Relaxed surfaces of Co5BeGa4 (P4/mmm)

Miller indices refer to the conventional cell with roughly a = 2.8 Å, c = 14.2 Å. A slab's termination, or an adsorbate's site, needn't be the most stable one. Unless it was free, the lattice is the bulk crystal's, which may come from another functional.

A (110) slab (6 Be, 30 Co and 24 Ga atoms), relaxed in r2SCAN:
60
Lattice="3.9271 0 0 0 14.3588 0 0 0 23.8378" pbc="T T F"
Ga 1.964 1.502 6.812
Ga 1.964 12.857 6.812
Co 0 0 6.949
Ga 1.964 4.515 6.866
Ga 1.964 9.844 6.866
Co 0 2.987 6.981
Co 0 11.372 6.981
Co 0 5.959 7.111
Co 0 8.4 7.111
Be 1.964 7.179 7.3
Ga 0 1.478 8.901
Ga 0 12.881 8.901
Co 1.964 0 8.955
Co 1.964 2.963 8.974
Ga 0 4.432 8.978
Be 0 7.179 9.031
Ga 0 9.927 8.978
Co 1.964 11.396 8.974
Co 1.964 5.901 9.05
Co 1.964 8.458 9.05
Co 0 0 10.928
Ga 1.964 1.47 10.913
Co 0 2.926 10.937
Co 0 5.912 10.944
Co 0 8.446 10.944
Co 0 11.433 10.937
Ga 1.964 12.889 10.913
Ga 1.964 4.441 10.956
Be 1.964 7.179 10.969
Ga 1.964 9.918 10.956
Co 1.964 0 12.91
Ga 0 1.47 12.924
Co 1.964 2.926 12.901
Ga 0 4.441 12.882
Co 1.964 5.912 12.893
Be 0 7.179 12.869
Co 1.964 8.446 12.893
Ga 0 9.918 12.882
Co 1.964 11.433 12.901
Ga 0 12.889 12.924
Co 0 5.901 14.788
Be 1.964 7.179 14.807
Co 0 8.458 14.788
Co 0 0 14.883
Ga 1.964 1.478 14.937
Co 0 2.963 14.864
Ga 1.964 4.432 14.859
Ga 1.964 9.927 14.859
Co 0 11.396 14.864
Ga 1.964 12.881 14.937
Be 0 7.179 16.538
Co 1.964 5.959 16.728
Co 1.964 8.4 16.728
Co 1.964 0 16.889
Co 1.964 2.987 16.857
Co 1.964 11.372 16.857
Ga 0 1.502 17.026
Ga 0 4.515 16.972
Ga 0 9.844 16.972
Ga 0 12.857 17.026

A (103) slab (10 Be, 50 Co and 40 Ga atoms), relaxed in r2SCAN with the first 40 atoms held:
100
Lattice="5.5538 0 0 2.7769 16.6005 0 0 0 26.802" pbc="T T F"
Be 1.388 4.12 11.24
Be 4.165 4.12 11.24
Co 2.777 12.42 11.24
Co 5.554 12.42 11.24
Ga 4.165 10.427 11.689
Ga 6.942 10.427 11.689
Co 2.777 2.343 11.814
Co 5.554 2.343 11.814
Co 2.777 8.452 12.148
Co 5.554 8.452 12.148
Ga 1.388 0.405 12.295
Ga 4.165 0.405 12.295
Ga 1.388 6.441 12.586
Ga 4.165 6.441 12.586
Co 2.777 14.994 12.733
Co 5.554 14.994 12.733
Co 2.777 4.503 13.067
Co 5.554 4.503 13.067
Ga 4.165 13.019 13.192
Ga 6.942 13.019 13.192
Be 1.388 2.726 13.642
Be 4.165 2.726 13.642
Co 2.777 11.026 13.642
Co 5.554 11.026 13.642
Ga 4.165 9.034 14.091
Ga 6.942 9.034 14.091
Co 2.777 0.949 14.216
Co 5.554 0.949 14.216
Co 2.777 7.058 14.55
Co 5.554 7.058 14.55
Ga 4.165 15.612 14.697
Ga 6.942 15.612 14.697
Ga 1.388 5.047 14.988
Ga 4.165 5.047 14.988
Co 2.777 13.601 15.135
Co 5.554 13.601 15.135
Co 2.777 3.109 15.469
Co 5.554 3.109 15.469
Ga 4.165 11.625 15.594
Ga 6.942 11.625 15.594
Co 2.777 5.054 7.292
Co 5.554 5.054 7.292
Ga 1.388 3.027 7.379
Ga 4.165 3.027 7.379
Co 2.777 1.111 7.973
Co 5.554 1.111 7.973
Ga 4.165 15.727 8.18
Ga 6.942 15.727 8.18
Co 2.777 7.05 8.27
Co 5.554 7.05 8.27
Co 2.777 13.83 8.849
Co 5.554 13.83 8.849
Be 1.388 5.396 9.047
Be 4.165 5.396 9.047
Ga 4.165 11.844 9.133
Ga 6.942 11.844 9.133
Co 2.777 3.653 9.47
Co 5.554 3.653 9.47
Co 2.777 9.89 9.696
Co 5.554 9.89 9.696
Ga 1.388 1.731 9.897
Ga 4.165 1.731 9.897
Ga 1.388 7.909 10.135
Ga 4.165 7.909 10.135
Co 2.777 16.35 10.344
Co 5.554 16.35 10.344
Co 2.777 5.919 10.719
Co 5.554 5.919 10.719
Ga 4.165 14.399 10.773
Ga 6.942 14.399 10.773
Be 1.388 1.307 16.042
Be 4.165 1.307 16.042
Co 2.777 9.644 16.031
Co 5.554 9.644 16.031
Ga 1.388 7.665 16.507
Ga 4.165 7.665 16.507
Co 2.777 16.072 16.611
Co 5.554 16.072 16.611
Co 2.777 5.707 16.936
Co 5.554 5.707 16.936
Ga 4.165 14.169 17.278
Ga 6.942 14.169 17.278
Ga 1.388 3.733 17.366
Ga 4.165 3.733 17.366
Co 2.777 12.162 17.533
Co 5.554 12.162 17.533
Co 2.777 1.777 17.842
Co 5.554 1.777 17.842
Be 1.388 0.155 18.104
Be 4.165 0.155 18.104
Ga 4.165 10.227 18.175
Ga 6.942 10.227 18.175
Co 2.777 8.228 18.429
Co 5.554 8.228 18.429
Ga 1.388 6.301 19.065
Ga 4.165 6.301 19.065
Co 2.777 4.309 19.302
Co 5.554 4.309 19.302
Ga 1.388 2.387 19.721
Ga 4.165 2.387 19.721

A (001) slab (2 Be, 10 Co and 8 Ga atoms), relaxed in r2SCAN with the first 10 atoms held:
20
Lattice="3.9271 0 0 0 3.9271 0 0 0 28.3788" pbc="T T F"
Co 0 0 11.485
Co 1.964 1.964 11.485
Ga 1.964 0 13.004
Ga 0 1.964 13.004
Co 0 0 14.439
Co 1.964 1.964 14.439
Be 1.964 0 15.688
Be 0 1.964 15.688
Co 0 0 16.936
Co 1.964 1.964 16.936
Ga 1.964 0 7.142
Co 0 0 8.503
Co 1.964 1.964 8.503
Ga 0 1.964 9.931
Ga 1.964 0 10.017
Ga 1.964 0 18.439
Ga 0 1.964 18.364
Co 0 0 19.928
Co 1.964 1.964 19.927
Ga 0 1.964 21.297

A (112) slab (6 Be, 30 Co and 24 Ga atoms), relaxed in r2SCAN:
60
Lattice="3.9271 0 0 0 14.8861 0 0 0 25.0606" pbc="T T F"
Ga 1.964 3.308 7.108
Co 1.964 10.645 7.142
Ga 0 12.071 7.207
Co 0 4.703 7.622
Co 1.964 13.372 7.793
Ga 0 14.858 7.947
Be 1.964 5.803 8.098
Co 0 7.039 8.198
Ga 1.964 8.484 8.313
Co 1.964 1.291 8.573
Co 0 9.98 8.776
Ga 0 2.684 8.926
Co 1.964 4.107 9.447
Ga 1.964 11.454 9.353
Co 0 12.845 9.701
Be 0 5.374 9.767
Co 1.964 6.622 10.071
Ga 1.964 14.254 10.052
Ga 0 8.026 10.382
Co 0 0.761 10.467
Co 1.964 9.434 10.761
Ga 1.964 2.196 10.877
Ga 0 10.859 11.124
Co 0 3.63 11.251
Be 1.964 4.863 11.605
Co 1.964 12.313 11.63
Co 0 6.079 11.927
Ga 0 13.735 11.984
Ga 1.964 7.479 12.315
Co 1.964 0.243 12.383
Ga 0 1.709 12.745
Co 0 8.945 12.678
Co 1.964 3.109 13.133
Ga 1.964 10.339 13.077
Co 0 11.761 13.431
Be 0 4.325 13.455
Co 1.964 5.558 13.81
Ga 1.964 13.215 13.936
Ga 0 6.992 14.184
Co 0 14.64 14.299
Co 1.964 8.427 14.593
Ga 1.964 1.162 14.678
Co 0 2.566 14.989
Ga 0 9.82 15.008
Be 1.964 3.814 15.293
Co 1.964 11.23 15.36
Co 0 5.081 15.614
Ga 0 12.62 15.707
Ga 1.964 6.504 16.135
Co 1.964 14.094 16.284
Co 0 7.897 16.488
Ga 0 0.704 16.748
Co 1.964 2.149 16.862
Be 0 3.385 16.963
Ga 1.964 9.216 17.114
Co 0 10.702 17.268
Co 1.964 4.484 17.438
Ga 1.964 12.004 17.854
Co 0 13.43 17.918
Ga 0 5.88 17.953
